Relaxed crystal structures

BaB2P4 (C2), relaxed in r2SCAN+rVV10:
{"group": "C2", "cell": {"a": 13.667, "b": 4.507, "c": 4.503, "beta": 95.16}, "sites": [["Ba", "2a", 0, 0, 0], ["B", "4c", 0.2502, 0.822, 0.7521], ["P", "4c", 0.17, 0.4964, 0.9021], ["P", "4c", 0.1707, 0.1459, 0.5527]]}

NaP5 (P21/m), relaxed in r2SCAN+rVV10:
{"group": "P2_1/m", "cell": {"a": 6.811, "b": 6.519, "c": 6.739, "beta": 120.46}, "sites": [["Na", "2e", 0.6054, 0.75, 0.4492], ["P", "4f", 0.0018, -0.005, 0.8351], ["P", "2e", 0.23, 0.25, 0.8694], ["P", "2e", 0.5387, 0.25, 0.2088], ["P", "2e", 0.7306, 0.25, 0.0315]]}

NaZnP7 (P1), relaxed in r2SCAN+rVV10:
{"group": "P1", "cell": {"a": 5.271, "b": 6.079, "c": 6.376, "alpha": 86.04, "beta": 68.53, "gamma": 71.08}, "sites": [["Na", "1a", 0, 0, 0], ["Zn", "1a", 0.7758, 0.6383, 0.5699], ["P", "1a", 0.5787, 0.4394, 0.1349], ["P", "1a", 0.4222, 0.229, 0.7194], ["P", "1a", 0.1951, 0.0336, 0.3342], ["P", "1a", 0.8519, 0.9811, 0.6402], ["P", "1a", 0.6081, 0.7471, 0.2654], ["P", "1a", 0.398, 0.5578, 0.8666], ["P", "1a", 0.2498, 0.348, 0.4414]]}

NaSi2P3 (Cc), relaxed in r2SCAN+rVV10:
{"group": "Cc", "cell": {"a": 11.98, "b": 6.767, "c": 6.891, "beta": 120.9}, "sites": [["Na", "4a", 0.983, 0.0438, 0.95], ["Si", "4a", 0.3331, 0.0454, 0.0721], ["Si", "4a", 0.669, 0.087, 0.081], ["P", "4a", 0.164, 0.1491, 0.3905], ["P", "4a", 0.4661, 0.0447, 0.4491], ["P", "4a", 0.7737, 0.1267, 0.4667]]}
